Relaxed point defects in BN (P63mc)

Each is one defect in a periodic cell, named by the atoms that it adds and removes. Nearby atoms may have rearranged, and its site needn't be the most stable one. Unless it was free, the lattice is the bulk crystal's, which may come from another functional.

One N vacancy (B64N63, charge +3), loosely relaxed in r2SCAN:
127
Lattice="2.544 -4.4063 8.4155 -2.544 4.4063 8.4155 -6.36 -6.6095 4.2078" pbc="T T T"
N -1.262 -0.713 1.575
B 0 -1.476 2.122
N -3.82 -3.677 3.686
N -2.551 -1.478 3.686
N 0 -1.473 3.681
N -1.291 0.721 3.657
B -2.544 -2.948 4.216
B -1.274 -0.768 4.227
N -3.843 -5.143 5.781
N -5.102 -2.961 5.781
N -2.556 -2.947 5.79
N -0.007 -2.941 5.782
N -3.817 -0.736 5.786
N -1.274 -0.742 5.782
N -2.545 1.47 5.781
B -3.812 -3.671 6.336
B -1.277 -3.675 6.317
B -2.547 -1.473 6.32
B -0.004 -1.472 6.309
B -1.274 0.732 6.303
B -4.794 -6.045 6.418
N -5.07 -5.886 7.86
N -2.531 -5.874 7.89
N -6.36 -3.651 7.86
N -3.81 -3.671 7.894
N -1.26 -3.669 7.893
N 1.282 -3.669 7.89
N -5.081 -1.459 7.889
N -2.539 -1.467 7.89
N 0.004 -1.473 7.89
N -3.811 0.739 7.888
N -1.27 0.736 7.879
N -2.543 2.942 7.889
B -5.092 -7.372 8.423
B -6.362 -5.142 8.373
B -3.789 -5.126 8.433
B -1.26 -5.138 8.419
B -5.06 -2.92 8.432
B -2.532 -2.93 8.42
B 0.001 -2.933 8.407
B -3.805 -0.725 8.422
B -1.272 -0.732 8.414
B -2.543 1.466 8.415
N -5.09 -7.345 9.982
N -2.542 -7.344 9.989
N -6.361 -5.142 9.951
N -3.816 -5.14 9.989
N -1.277 -5.146 9.998
N -7.632 -2.938 9.982
N -5.085 -2.935 9.987
N -2.542 -2.936 9.992
N 0.025 -2.94 9.991
N -6.356 -0.733 9.987
N -3.81 -0.731 9.993
N -1.261 -0.737 9.991
N -5.088 1.467 9.993
N -2.541 1.478 9.993
B -3.814 -8.06 10.464
B -5.089 -5.872 10.507
B -2.552 -5.879 10.523
B -0.04 -5.911 10.539
B -6.355 -3.673 10.505
B -3.818 -3.671 10.525
B -1.323 -3.691 10.539
B -5.079 -1.465 10.519
B -2.543 -1.466 10.524
B -0.006 -1.465 10.539
B -3.813 0.733 10.524
B -1.276 0.731 10.521
B 0.977 -3.842 10.631
N -3.817 -8.087 12.093
N -5.089 -5.881 12.087
N -2.55 -5.886 12.098
N -6.365 -3.671 12.085
N -3.821 -3.674 12.095
N -1.282 -3.676 12.1
N -7.638 -1.467 12.094
N -5.096 -1.468 12.096
N -2.546 -1.47 12.096
N -0.004 -1.469 12.097
N -3.819 0.732 12.098
N -1.274 0.733 12.092
B -3.816 -9.548 12.226
B -5.097 -7.346 12.606
B -2.539 -7.349 12.613
B -6.364 -5.144 12.608
B -3.82 -5.14 12.617
B -1.281 -5.147 12.633
B -7.636 -2.947 12.606
B -5.089 -2.939 12.615
B -2.555 -2.935 12.628
B -0.028 -2.925 12.641
B -6.358 -0.732 12.612
B -3.818 -0.737 12.62
B -1.285 -0.735 12.62
B -2.551 1.457 12.62
N -5.074 -7.364 14.193
N -6.361 -5.142 14.19
N -3.816 -5.135 14.2
N -7.642 -2.916 14.192
N -5.084 -2.939 14.199
N -2.545 -2.937 14.201
N -3.817 -0.734 14.199
N -1.275 -0.736 14.197
B -5.09 -5.828 14.737
B -2.535 -5.824 14.744
B -6.32 -3.699 14.735
B -3.805 -3.664 14.731
B -1.273 -3.666 14.733
B -5.037 -1.486 14.742
B -2.542 -1.473 14.729
B -0.002 -1.47 14.724
B -1.291 0.724 14.672
B -3.815 -7.739 14.835
N -5.089 -5.869 16.298
N -6.355 -3.676 16.297
N -3.809 -3.667 16.303
N -2.533 -1.462 16.307
B -5.114 -7.334 16.838
B -6.366 -5.144 16.814
B -3.809 -5.13 16.832
B -5.076 -2.939 16.832
B -2.536 -2.936 16.832
B -1.266 -0.741 16.823
N -6.361 -5.141 18.39
B -5.068 -5.882 18.88
B -3.815 -3.675 18.935

One N vacancy (B64N63, charge -1), loosely relaxed in r2SCAN:
127
Lattice="2.544 -4.4063 8.4155 -2.544 4.4063 8.4155 -6.36 -6.6095 4.2078" pbc="T T T"
N -1.269 -0.686 1.557
B 0.006 -1.412 2.103
N -1.253 0.747 3.644
N -3.81 -3.674 3.673
N -2.54 -1.463 3.669
N 0.006 -1.456 3.679
B -3.811 -5.137 4.228
B -2.539 -2.934 4.2
B 0.002 -2.93 4.198
B -1.267 -0.723 4.188
N -3.71 -5.134 5.795
N -5.07 -3.032 5.766
N -2.515 -2.926 5.773
N 0.004 -2.932 5.771
N -3.829 -0.76 5.777
N -1.275 -0.723 5.77
N -2.545 1.464 5.773
B -6.006 -4.239 6.333
B -3.765 -3.679 6.3
B -1.258 -3.669 6.302
B -2.543 -1.467 6.301
B -0.006 -1.463 6.312
B -1.274 0.738 6.314
B -5.02 -5.672 6.437
N -2.521 -5.884 7.896
N -6.333 -3.753 7.869
N -3.797 -3.681 7.888
N -1.278 -3.673 7.878
N 1.242 -3.666 7.865
N -5.099 -1.497 7.878
N -2.555 -1.467 7.878
N -0.027 -1.463 7.871
N -3.821 0.731 7.879
N -1.284 0.746 7.886
N -2.548 2.952 7.884
N -5.035 -5.898 7.973
B -5.067 -7.348 8.438
B -6.334 -5.162 8.448
B -3.79 -5.15 8.447
B -1.267 -5.142 8.414
B 1.267 -5.131 8.403
B -5.09 -2.975 8.398
B -2.549 -2.938 8.411
B -0.026 -2.924 8.401
B -3.83 -0.744 8.404
B -1.291 -0.726 8.414
B -2.551 1.482 8.414
N -5.089 -7.349 10.008
N -2.545 -7.347 9.998
N -6.364 -5.145 10.011
N -3.805 -5.138 10.012
N -1.273 -5.135 9.989
N -7.627 -2.94 9.983
N -5.092 -2.945 9.988
N -2.555 -2.931 9.988
N -0.038 -2.915 9.969
N -6.367 -0.738 9.993
N -3.834 -0.729 9.982
N -1.318 -0.717 9.983
N -5.089 1.481 9.984
N -2.557 1.502 9.986
B -3.824 -8.079 10.532
B -1.271 -8.078 10.521
B -5.089 -5.873 10.537
B -2.542 -5.878 10.531
B 0.001 -5.854 10.514
B -6.365 -3.668 10.526
B -3.818 -3.67 10.524
B -1.284 -3.662 10.514
B 1.228 -3.608 10.454
B -5.095 -1.472 10.515
B -2.558 -1.458 10.511
B -0.002 -1.428 10.486
B -3.819 0.748 10.511
B -1.285 0.756 10.509
N -3.84 -8.073 12.106
N -5.099 -5.856 12.092
N -2.545 -5.887 12.1
N -3.816 -3.671 12.097
N -1.272 -3.673 12.089
N -6.372 -3.648 12.104
N -5.089 -1.469 12.091
N -2.545 -1.468 12.088
N -0.002 -1.467 12.078
N -7.664 -1.438 12.14
N -3.813 0.738 12.085
N -1.273 0.739 12.088
B -3.906 -9.516 12.612
B -2.552 -7.371 12.634
B -6.373 -5.119 12.631
B -3.823 -5.149 12.628
B -1.278 -5.148 12.621
B -5.09 -2.935 12.628
B -2.546 -2.939 12.62
B 0.006 -2.93 12.602
B -3.811 -0.734 12.618
B -1.267 -0.734 12.611
B -5.128 -7.318 12.663
B -7.648 -2.897 12.657
N -5.212 -7.28 14.145
N -3.823 -5.161 14.193
N -6.392 -5.094 14.198
N -5.079 -2.938 14.202
N -2.543 -2.945 14.194
N -7.656 -2.846 14.221
N -3.784 -0.735 14.193
N -1.264 -0.736 14.189
B -5.113 -5.903 14.701
B -2.579 -5.942 14.72
B -3.817 -3.692 14.723
B -1.277 -3.685 14.718
B -6.382 -3.63 14.73
B -5.045 -1.474 14.728
B -2.529 -1.471 14.719
B 0.008 -1.466 14.719
B -1.275 0.737 14.71
N -5.086 -5.892 16.29
N -6.351 -3.675 16.308
N -3.813 -3.685 16.301
N -2.54 -1.47 16.296
B -5.07 -7.373 16.78
B -3.824 -5.162 16.822
B -6.352 -5.15 16.821
B -5.082 -2.945 16.835
B -2.546 -2.942 16.824
N -6.361 -5.142 18.403
B -5.098 -5.871 18.94

One N vacancy (B64N63, charge -3), loosely relaxed in r2SCAN:
127
Lattice="2.544 -4.4063 8.4155 -2.544 4.4063 8.4155 -6.36 -6.6095 4.2078" pbc="T T T"
N -1.297 -0.8 1.577
N -3.808 -3.664 3.665
N -2.539 -1.475 3.683
N 0.005 -1.47 3.68
N -1.287 0.71 3.731
B -3.8 -5.137 4.246
B -2.54 -2.939 4.211
B -1.26 -0.738 4.22
N -3.725 -5.06 5.721
B -6.319 -5.165 5.797
N -5.048 -2.886 5.788
N -2.512 -2.909 5.783
N 0.015 -2.938 5.778
N -3.793 -0.718 5.786
N -1.254 -0.736 5.802
N -2.538 1.469 5.797
B -2.601 -5.845 6.285
B -3.806 -3.698 6.287
B -1.259 -3.671 6.305
B -2.519 -1.467 6.315
B 0.024 -1.472 6.321
B -1.255 0.735 6.33
N -2.555 -5.873 7.876
N -3.811 -3.672 7.888
N -1.263 -3.679 7.886
N 1.278 -3.692 7.858
N -6.343 -3.642 7.938
N -5.075 -1.464 7.89
N -2.533 -1.474 7.893
N 0.016 -1.482 7.899
N -3.814 0.726 7.888
N -1.264 0.724 7.903
N -2.547 2.922 7.879
N -5.111 -5.858 7.986
B -5.095 -7.287 8.387
B -2.559 -7.334 8.4
B -6.332 -5.155 8.417
B -3.868 -5.161 8.387
B -1.285 -5.152 8.407
B -2.544 -2.955 8.412
B 0.031 -2.959 8.423
B -5.078 -2.944 8.428
B -3.809 -0.742 8.418
B -1.255 -0.748 8.425
B -2.541 1.461 8.427
N -5.082 -7.353 10.009
N -2.541 -7.346 9.982
N -1.27 -5.153 9.99
N -6.365 -5.138 10.032
N -3.806 -5.14 10.014
N 0.014 -2.961 9.998
N -7.623 -2.948 9.995
N -5.074 -2.943 10.004
N -2.534 -2.948 9.994
N -3.806 -0.752 9.992
N -1.253 -0.753 9.996
N -6.346 -0.742 9.981
N -5.091 1.443 9.986
N -2.553 1.426 9.992
B -3.813 -8.076 10.521
B -5.083 -5.881 10.528
B -2.544 -5.875 10.519
B 0.006 -5.901 10.516
B -6.35 -3.684 10.539
B -3.806 -3.684 10.526
B -1.252 -3.681 10.516
B -5.075 -1.48 10.527
B -2.526 -1.481 10.518
B 0.04 -1.494 10.521
B -3.807 0.717 10.52
B -1.261 0.726 10.515
B -2.513 2.945 10.497
B 1.304 -3.746 10.57
N -7.587 -1.492 12.048
N -3.794 -8.077 12.076
N -5.072 -5.884 12.109
N -2.533 -5.873 12.098
N -6.339 -3.684 12.097
N -3.804 -3.674 12.102
N -1.265 -3.676 12.098
N -5.063 -1.475 12.084
N -2.526 -1.477 12.092
N 0.021 -1.481 12.099
N -3.808 0.728 12.094
N -1.26 0.729 12.091
B -3.743 -9.591 12.6
B -5.054 -7.366 12.636
B -2.536 -7.351 12.634
B -6.343 -5.148 12.638
B -3.806 -5.145 12.631
B -1.262 -5.145 12.624
B 0.016 -2.955 12.636
B -5.087 -2.936 12.631
B -2.536 -2.944 12.627
B -3.806 -0.741 12.629
B -1.253 -0.742 12.619
B -2.533 1.477 12.616
B -7.626 -2.952 12.666
N -7.652 -3.059 14.139
N -5.061 -7.356 14.208
N -6.342 -5.166 14.203
N -3.804 -5.136 14.203
N -5.095 -2.931 14.192
N -2.537 -2.939 14.2
N -3.785 -0.735 14.196
N -1.258 -0.744 14.189
B -5.079 -5.891 14.723
B -2.517 -5.867 14.725
B -3.829 -3.664 14.721
B -1.26 -3.669 14.73
B -6.412 -3.64 14.706
B -2.537 -1.466 14.724
B 0.009 -1.471 14.737
B -1.261 0.727 14.723
B -3.74 -8.072 14.78
N -5.078 -5.874 16.3
N -6.365 -3.662 16.296
N -3.817 -3.671 16.296
N -2.547 -1.478 16.298
B -5.064 -7.346 16.844
B -6.352 -5.128 16.824
B -3.81 -5.141 16.828
B -2.546 -2.943 16.828
B -1.266 -0.74 16.839
N -6.348 -5.144 18.396
B -5.069 -5.889 18.935
B -3.816 -3.679 18.935

One N vacancy (B64N63, charge -2, atomic moments summing to 0.8 μB), loosely relaxed in r2SCAN:
127
Lattice="2.544 -4.4063 8.4155 -2.544 4.4063 8.4155 -6.36 -6.6095 4.2078" pbc="T T T"
N -1.261 -0.692 1.584
B 0.002 -1.436 2.11
N -3.803 -3.668 3.658
N -2.542 -1.46 3.679
N 0.001 -1.456 3.683
N -1.286 0.735 3.721
B -3.82 -5.132 4.213
B -2.544 -2.932 4.206
B 0.005 -2.928 4.206
B -1.276 -0.721 4.222
N -5.023 -2.963 5.719
N -3.782 -5.139 5.788
N -2.519 -2.934 5.779
N 0.005 -2.93 5.777
N -3.817 -0.734 5.784
N -1.275 -0.73 5.793
N -2.547 1.48 5.798
B -2.533 -5.869 6.312
B -3.828 -3.668 6.289
B -1.264 -3.663 6.309
B 1.277 -3.657 6.309
B -2.547 -1.469 6.308
B -0.001 -1.462 6.316
B -1.27 0.742 6.327
B -5.07 -5.83 6.394
N -5.065 -5.878 7.938
N -2.533 -5.87 7.887
N -3.817 -3.673 7.883
N -1.273 -3.665 7.885
N 1.268 -3.646 7.872
N -5.095 -1.486 7.878
N -2.552 -1.465 7.885
N -0.014 -1.461 7.874
N -3.818 0.739 7.888
N -1.281 0.745 7.898
N -2.547 2.957 7.9
N -6.36 -3.702 7.997
B -5.083 -7.332 8.429
B -6.358 -5.106 8.444
B -3.813 -5.132 8.427
B -1.269 -5.131 8.414
B 1.281 -5.1 8.423
B -5.128 -2.973 8.399
B -2.558 -2.937 8.41
B 0.003 -2.924 8.418
B -3.832 -0.744 8.407
B -1.281 -0.729 8.421
B -2.548 1.484 8.423
N -5.094 -7.333 9.987
N -2.533 -7.328 9.973
N -6.364 -5.143 10.034
N -3.811 -5.128 10
N -1.268 -5.126 9.99
N -7.64 -2.928 10.015
N -5.083 -2.93 10.016
N -2.553 -2.929 9.991
N -0.022 -2.924 9.993
N -6.357 -0.731 9.983
N -3.825 -0.726 9.987
N -1.306 -0.725 9.991
N -5.082 1.485 9.986
N -2.55 1.488 9.994
B -3.814 -8.05 10.502
B -5.093 -5.863 10.534
B -2.539 -5.862 10.52
B 0.007 -5.852 10.522
B -6.363 -3.661 10.535
B -3.821 -3.66 10.529
B -1.275 -3.655 10.52
B -5.089 -1.468 10.521
B -2.552 -1.459 10.517
B 0.016 -1.449 10.499
B -3.815 0.745 10.517
B -1.273 0.744 10.517
B 1.255 -3.626 10.589
N -3.816 -8.01 12.019
N -5.093 -5.851 12.093
N -2.536 -5.856 12.084
N -6.366 -3.652 12.115
N -3.814 -3.664 12.105
N -1.273 -3.663 12.099
N -5.083 -1.46 12.099
N -2.543 -1.462 12.097
N 0.003 -1.465 12.094
N -7.63 -1.441 12.089
N -3.811 0.743 12.092
N -1.27 0.741 12.093
B -3.824 -9.428 12.592
B -5.101 -7.325 12.641
B -2.536 -7.336 12.628
B -6.363 -5.126 12.637
B -3.816 -5.143 12.628
B -1.275 -5.134 12.628
B -7.64 -2.895 12.639
B -5.088 -2.93 12.632
B -2.543 -2.934 12.626
B 0 -2.924 12.634
B -3.813 -0.728 12.623
B -1.258 -0.732 12.619
N -5.174 -7.334 14.138
B -3.779 -9.213 14.223
N -3.816 -5.159 14.193
N -6.37 -5.124 14.203
N -7.64 -2.898 14.215
N -5.082 -2.936 14.204
N -2.543 -2.936 14.201
N -3.802 -0.729 14.198
N -1.269 -0.727 14.198
B -2.566 -5.952 14.709
B -5.078 -5.937 14.709
B -6.365 -3.661 14.732
B -3.814 -3.689 14.725
B -1.272 -3.674 14.729
B -2.535 -1.461 14.728
B 0.005 -1.452 14.738
N -5.08 -5.886 16.295
N -6.353 -3.669 16.304
N -3.809 -3.673 16.297
N -2.537 -1.455 16.305
B -5.048 -7.375 16.814
B -3.814 -5.158 16.818
B -6.345 -5.147 16.824
B -5.079 -2.933 16.825
B -2.541 -2.93 16.828
N -6.357 -5.129 18.395
B -5.089 -5.868 18.938
B -3.811 -3.668 18.928

One N vacancy (B126N125, charge +1), relaxed in r2SCAN:
251
Lattice="-11.4479 -2.2032 4.2078 -3.816 -11.0158 -4.2078 7.6319 -8.8126 4.2078" pbc="T T T"
N -1.274 -13.951 -2.632
N -7.631 -11.75 -2.629
N -5.075 -11.733 -2.634
N -2.556 -11.733 -2.634
N -2.554 -7.364 -2.634
B -6.369 -12.489 -2.098
B -3.816 -12.486 -2.098
B -1.263 -12.49 -2.099
B -5.155 -10.32 -2.076
B -2.479 -10.32 -2.077
B -3.817 -8.004 -2.077
N -1.27 -16.891 -0.526
N 1.274 -16.892 -0.527
N -7.632 -14.688 -0.528
N -5.088 -14.688 -0.527
N -2.543 -14.689 -0.527
N 0.001 -14.689 -0.527
N -11.453 -12.483 -0.527
N -8.906 -12.484 -0.526
N -6.36 -12.485 -0.528
N -3.815 -12.486 -0.529
N -1.271 -12.485 -0.529
N 1.274 -12.486 -0.527
N -10.178 -10.282 -0.526
N -7.633 -10.281 -0.528
N -5.085 -10.279 -0.546
N -2.546 -10.28 -0.547
N 0.001 -10.281 -0.528
N -6.361 -8.077 -0.529
N -3.815 -8.081 -0.547
N -1.269 -8.077 -0.529
N -5.088 -5.874 -0.529
N -2.543 -5.874 -0.528
N 0.001 -5.874 -0.526
N -1.271 -3.669 -0.527
B 1.274 -18.356 -0.003
B -5.087 -16.158 0
B -2.543 -16.158 0.001
B 0 -16.156 0.001
B 2.541 -16.158 -0.004
B -11.449 -13.953 -0.001
B -8.905 -13.954 0.002
B -6.36 -13.957 0.002
B -3.816 -13.959 0.002
B -1.271 -13.957 0.001
B 1.273 -13.955 0
B -7.634 -11.751 0.003
B -5.086 -11.759 0.001
B -2.545 -11.759 0
B 0.003 -11.752 0.003
B -12.72 -11.746 -0.003
B -10.178 -11.75 0.001
B -8.908 -9.545 0.002
B -6.367 -9.54 0
B -3.815 -9.547 -0.01
B -1.265 -9.541 0
B 1.276 -9.546 0.002
B -7.636 -7.341 0.002
B -5.096 -7.34 0
B -2.535 -7.341 0
B 0.006 -7.341 0.002
B -3.815 -5.137 0.003
B -1.269 -5.137 0.002
B -2.542 -2.935 0.001
B 0.001 -2.938 0.001
N -6.361 -18.362 1.575
N -3.816 -18.361 1.577
N -1.269 -18.361 1.578
N 1.293 -18.358 1.574
N -10.175 -16.158 1.577
N -7.632 -16.159 1.576
N -5.089 -16.159 1.576
N -2.543 -16.159 1.577
N 0.004 -16.16 1.577
N 2.552 -16.176 1.573
N -11.449 -13.953 1.577
N -8.905 -13.955 1.578
N -6.361 -13.954 1.577
N -3.816 -13.955 1.576
N -1.27 -13.955 1.576
N 1.274 -13.958 1.576
N 3.816 -13.955 1.577
N -10.182 -11.751 1.577
N -7.635 -11.751 1.577
N -5.088 -11.75 1.571
N -2.544 -11.75 1.57
N 0.001 -11.752 1.576
N 2.544 -11.751 1.578
N -12.742 -11.749 1.574
N -11.454 -9.55 1.578
N -8.907 -9.549 1.577
N -6.361 -9.548 1.57
N -3.817 -9.547 1.56
N -1.273 -9.547 1.57
N 1.272 -9.547 1.577
N 3.817 -9.546 1.577
N -10.179 -7.345 1.577
N -7.634 -7.345 1.576
N -5.088 -7.345 1.57
N -2.545 -7.344 1.57
N 0 -7.343 1.576
N 2.545 -7.344 1.577
N -8.906 -5.14 1.576
N -6.361 -5.141 1.576
N -3.816 -5.139 1.576
N -1.272 -5.139 1.576
N 1.273 -5.139 1.577
N -5.089 -2.937 1.578
N -2.542 -2.934 1.577
N 0 -2.932 1.577
B -5.088 -19.095 2.101
B -2.546 -19.097 2.106
B -0.009 -19.1 2.11
B -11.446 -16.892 2.105
B -8.903 -16.892 2.102
B -6.36 -16.892 2.103
B -3.817 -16.892 2.105
B -1.272 -16.892 2.107
B 1.27 -16.89 2.109
B -10.173 -14.691 2.106
B -7.632 -14.69 2.104
B -5.089 -14.69 2.104
B -2.543 -14.69 2.105
B 0 -14.689 2.106
B 2.544 -14.678 2.109
B 5.086 -14.678 2.109
B -11.441 -12.491 2.109
B -8.905 -12.487 2.105
B -6.362 -12.486 2.103
B -3.816 -12.487 2.101
B -1.271 -12.486 2.102
B 1.273 -12.485 2.105
B 3.816 -12.481 2.106
B -12.72 -10.281 2.11
B -10.178 -10.282 2.107
B -7.635 -10.283 2.103
B -5.089 -10.282 2.097
B -2.544 -10.282 2.097
B 0.001 -10.282 2.103
B 2.545 -10.281 2.105
B -11.449 -8.079 2.107
B -8.907 -8.079 2.105
B -6.362 -8.078 2.102
B -3.816 -8.078 2.097
B -1.271 -8.078 2.102
B 1.273 -8.078 2.104
B 3.816 -8.078 2.103
B -10.177 -5.875 2.105
B -7.634 -5.875 2.104
B -5.089 -5.874 2.102
B -2.544 -5.873 2.103
B 0 -5.874 2.105
B 2.545 -5.876 2.105
B -6.363 -3.672 2.104
B -3.818 -3.671 2.105
B -1.271 -3.671 2.106
B 1.272 -3.672 2.106
B -5.092 -1.471 2.106
N -6.369 -21.292 3.692
N -7.632 -19.105 3.692
N -5.089 -19.095 3.682
N -8.902 -16.896 3.68
N -6.361 -16.896 3.681
N -3.817 -16.892 3.682
N -1.273 -16.89 3.682
N -7.632 -14.69 3.681
N -5.089 -14.69 3.681
N -2.545 -14.688 3.68
N 0 -14.687 3.68
N -8.902 -12.485 3.68
N -6.359 -12.485 3.678
N -3.816 -12.485 3.677
N -1.271 -12.484 3.678
N 1.273 -12.483 3.679
N 3.818 -12.482 3.681
N -10.174 -10.281 3.681
N -7.631 -10.281 3.679
N -5.088 -10.281 3.673
N -2.543 -10.281 3.672
N 0.002 -10.28 3.678
N 2.547 -10.28 3.681
N 5.093 -10.277 3.682
N -8.903 -8.077 3.681
N -6.36 -8.078 3.677
N -3.815 -8.078 3.672
N -1.27 -8.078 3.678
N 1.275 -8.078 3.681
N 3.823 -8.077 3.682
N 6.37 -8.073 3.692
N -10.176 -5.873 3.681
N -7.633 -5.873 3.68
N -5.088 -5.874 3.678
N -2.544 -5.875 3.678
N 0.001 -5.875 3.681
N -11.447 -3.669 3.681
N -8.907 -3.667 3.681
N -6.361 -3.67 3.68
B -7.631 -20.562 4.105
B -6.357 -18.362 4.204
B -3.815 -18.358 4.209
B -7.632 -16.158 4.207
B -5.089 -16.158 4.208
B -2.545 -16.155 4.209
B -8.903 -13.954 4.21
B -6.36 -13.955 4.208
B -3.816 -13.954 4.207
B -1.273 -13.953 4.207
B 1.27 -13.95 4.209
B -7.631 -11.75 4.208
B -5.088 -11.751 4.202
B -2.544 -11.751 4.201
B 0 -11.749 4.207
B 2.544 -11.748 4.21
B -8.902 -9.546 4.208
B -6.36 -9.546 4.202
B -3.815 -9.547 4.193
B -1.27 -9.546 4.202
B 1.274 -9.546 4.208
B 3.818 -9.546 4.208
B 6.364 -9.548 4.205
B -10.174 -7.343 4.209
B -7.632 -7.342 4.207
B -5.088 -7.343 4.201
B -2.543 -7.343 4.202
B 0.003 -7.344 4.207
B 2.546 -7.344 4.208
B -8.904 -5.139 4.207
B -6.361 -5.14 4.207
B -3.816 -5.141 4.207
B -10.179 -2.939 4.204
N -5.091 -16.16 5.785
N -6.36 -13.952 5.785
N -3.818 -13.953 5.784
N -0.002 -11.75 5.784
N -5.088 -11.749 5.783
N -2.545 -11.749 5.782
N -6.358 -9.548 5.783
N -3.817 -9.548 5.774
N -1.274 -9.548 5.783
N 1.27 -9.548 5.785
N -7.631 -7.344 5.784
N -5.087 -7.346 5.782
B -5.09 -14.686 6.313
B -6.361 -12.483 6.311
B -3.817 -12.486 6.308
B -1.273 -12.485 6.31
B -5.09 -10.282 6.293
B -2.543 -10.283 6.292
B -0.002 -10.283 6.31
B -6.361 -8.078 6.308
B -3.816 -8.078 6.292
